Relaxed structures from a DFT study of these cases:
- interstitial F in Ru (P63/mmc)
- a neutral Ru vacancy in Ru (P63/mmc)
- F trapped at a vacancy in Ru (P63/mmc)
- F migration by the interstitial mechanism in Ru (P63/mmc)

They can include metastable forms, forms that only their symmetry keeps from distorting, and reference structures, such as a clean host or a free molecule. Many lattices were held, and may come from another functional. Learned potentials proposed many of the starting structures, and made any amorphous part.

A supercell (1 F and 96 Ru atoms), relaxed in r2SCAN:
97
Lattice="10.8188 0 0 -5.4094 9.3694 0 0 0 12.783" pbc="T T T"
Ru -0.001 1.562 0.611
Ru 2.702 1.549 1.038
Ru 8.114 1.549 1.038
Ru -1.341 3.909 1.038
Ru 1.34 3.909 1.038
Ru -4.048 8.597 1.038
Ru 4.045 8.596 1.038
Ru 5.408 1.557 1.065
Ru 4.051 3.901 1.067
Ru 6.766 3.901 1.067
Ru -2.702 6.248 1.065
Ru -0.001 6.24 1.061
Ru 2.7 6.248 1.065
Ru 5.408 6.252 1.067
Ru -1.359 8.592 1.061
Ru 1.356 8.592 1.061
F 0 1.561 2.544
Ru 4.068 0.791 3.199
Ru 6.748 0.791 3.199
Ru 2.69 3.115 3.195
Ru 5.408 3.117 3.191
Ru 8.126 3.116 3.195
Ru -1.369 5.471 3.199
Ru 1.366 5.471 3.199
Ru 4.051 5.469 3.192
Ru 6.766 5.468 3.191
Ru -2.708 7.792 3.199
Ru -0.001 7.808 3.186
Ru 2.706 7.792 3.199
Ru 5.408 7.823 3.195
Ru 1.573 0.652 3.332
Ru 9.243 0.652 3.331
Ru -0.001 3.38 3.331
Ru -0.001 1.561 5.333
Ru 5.408 1.564 5.33
Ru 4.057 3.904 5.329
Ru 6.76 3.904 5.329
Ru -2.708 6.245 5.33
Ru 2.706 6.245 5.33
Ru 5.408 6.245 5.329
Ru -0.001 6.258 5.332
Ru -1.343 8.582 5.332
Ru 1.341 8.582 5.332
Ru 2.739 1.575 5.37
Ru 8.078 1.575 5.37
Ru -1.383 3.928 5.37
Ru 1.38 3.928 5.37
Ru -4.052 8.551 5.37
Ru 4.05 8.551 5.37
Ru 1.357 0.777 7.449
Ru 9.459 0.777 7.449
Ru -0.001 3.13 7.449
Ru 4.068 0.776 7.461
Ru 6.749 0.776 7.461
Ru 2.712 3.128 7.456
Ru 5.409 3.125 7.455
Ru 8.105 3.128 7.456
Ru -1.356 5.478 7.461
Ru 1.354 5.478 7.461
Ru 4.058 5.464 7.455
Ru 6.759 5.464 7.455
Ru -2.696 7.799 7.461
Ru -0.001 7.808 7.464
Ru 2.694 7.799 7.461
Ru 5.408 7.798 7.456
Ru -0.001 1.562 9.559
Ru 2.72 1.569 9.567
Ru 5.409 1.565 9.585
Ru 8.097 1.569 9.567
Ru -1.368 3.914 9.566
Ru 1.366 3.914 9.567
Ru 4.06 3.906 9.583
Ru 6.757 3.906 9.583
Ru -2.709 6.244 9.585
Ru -0.001 6.25 9.593
Ru 2.707 6.244 9.585
Ru 5.408 6.242 9.583
Ru -4.056 8.571 9.567
Ru -1.35 8.587 9.593
Ru 1.348 8.587 9.593
Ru 4.054 8.571 9.567
Ru 1.424 0.739 11.616
Ru 9.393 0.739 11.616
Ru -0.001 3.207 11.616
Ru 4.058 0.784 11.71
Ru 6.758 0.784 11.71
Ru 2.71 3.127 11.704
Ru 5.408 3.125 11.723
Ru 8.107 3.127 11.704
Ru -1.357 5.466 11.71
Ru 1.355 5.466 11.71
Ru 4.058 5.464 11.723
Ru 6.759 5.464 11.723
Ru -2.707 7.804 11.71
Ru -0.001 7.808 11.725
Ru 2.705 7.804 11.71
Ru 5.408 7.8 11.705

A supercell (1 F and 95 Ru atoms), relaxed in r2SCAN:
96
Lattice="10.8188 0 0 -5.4094 9.3694 0 0 0 12.783" pbc="T T T"
Ru 2.746 1.562 1.046
Ru 8.063 1.562 1.046
Ru -1.377 3.948 1.046
Ru 1.368 3.948 1.046
Ru -4.037 8.553 1.046
Ru 4.026 8.553 1.046
Ru 5.404 1.558 1.064
Ru 4.051 3.907 1.059
Ru 6.757 3.907 1.058
Ru -2.705 6.253 1.064
Ru -0.006 6.25 1.056
Ru 2.694 6.253 1.064
Ru 5.404 6.25 1.058
Ru -1.357 8.591 1.056
Ru 1.346 8.591 1.056
F -0.005 1.565 1.783
Ru 1.4 0.753 3.201
Ru 4.051 0.782 3.194
Ru 6.758 0.782 3.193
Ru 9.409 0.753 3.201
Ru 2.697 3.126 3.178
Ru 5.404 3.128 3.196
Ru 8.11 3.125 3.178
Ru -0.005 3.186 3.202
Ru -1.355 5.469 3.193
Ru 1.345 5.468 3.193
Ru 4.053 5.468 3.196
Ru 6.755 5.468 3.196
Ru -2.708 7.812 3.194
Ru -0.005 7.811 3.196
Ru 2.699 7.813 3.194
Ru 5.404 7.813 3.178
Ru -0.005 1.565 5.323
Ru 2.699 1.56 5.315
Ru 5.404 1.565 5.325
Ru 8.109 1.56 5.314
Ru -1.354 3.91 5.315
Ru 1.343 3.909 5.314
Ru 4.048 3.905 5.323
Ru 6.76 3.905 5.322
Ru -2.711 6.249 5.325
Ru 2.7 6.249 5.325
Ru -0.005 6.251 5.325
Ru 5.404 6.253 5.322
Ru -4.059 8.595 5.315
Ru -1.356 8.591 5.326
Ru 1.346 8.591 5.326
Ru 4.048 8.594 5.315
Ru 4.049 0.786 7.45
Ru -2.713 7.813 7.449
Ru 1.347 0.784 7.452
Ru 6.759 0.786 7.45
Ru 9.461 0.784 7.452
Ru -0.005 3.126 7.452
Ru 2.696 3.125 7.462
Ru 5.404 3.128 7.45
Ru 8.111 3.125 7.461
Ru -1.358 5.466 7.45
Ru 1.347 5.466 7.45
Ru 4.053 5.468 7.451
Ru 6.755 5.468 7.45
Ru -0.005 7.811 7.454
Ru 2.702 7.813 7.45
Ru 5.404 7.814 7.462
Ru -0.005 1.565 9.598
Ru 2.694 1.56 9.59
Ru 5.404 1.568 9.576
Ru 8.114 1.56 9.589
Ru -1.351 3.905 9.589
Ru 1.34 3.905 9.59
Ru 4.05 3.906 9.585
Ru 6.758 3.906 9.585
Ru -2.713 6.248 9.576
Ru -0.006 6.248 9.582
Ru 2.701 6.248 9.577
Ru 5.404 6.251 9.585
Ru -4.061 8.599 9.589
Ru -1.359 8.593 9.581
Ru 1.348 8.593 9.582
Ru 4.05 8.599 9.59
Ru 1.328 0.796 11.716
Ru 4.059 0.782 11.705
Ru 6.748 0.782 11.706
Ru 9.481 0.795 11.717
Ru -0.005 3.103 11.716
Ru 2.692 3.122 11.724
Ru 5.403 3.127 11.708
Ru 8.116 3.122 11.723
Ru -1.36 5.476 11.706
Ru 1.348 5.477 11.706
Ru 4.052 5.469 11.708
Ru 6.755 5.468 11.708
Ru -2.705 7.805 11.705
Ru -0.006 7.811 11.708
Ru 2.693 7.806 11.706
Ru 5.404 7.82 11.724
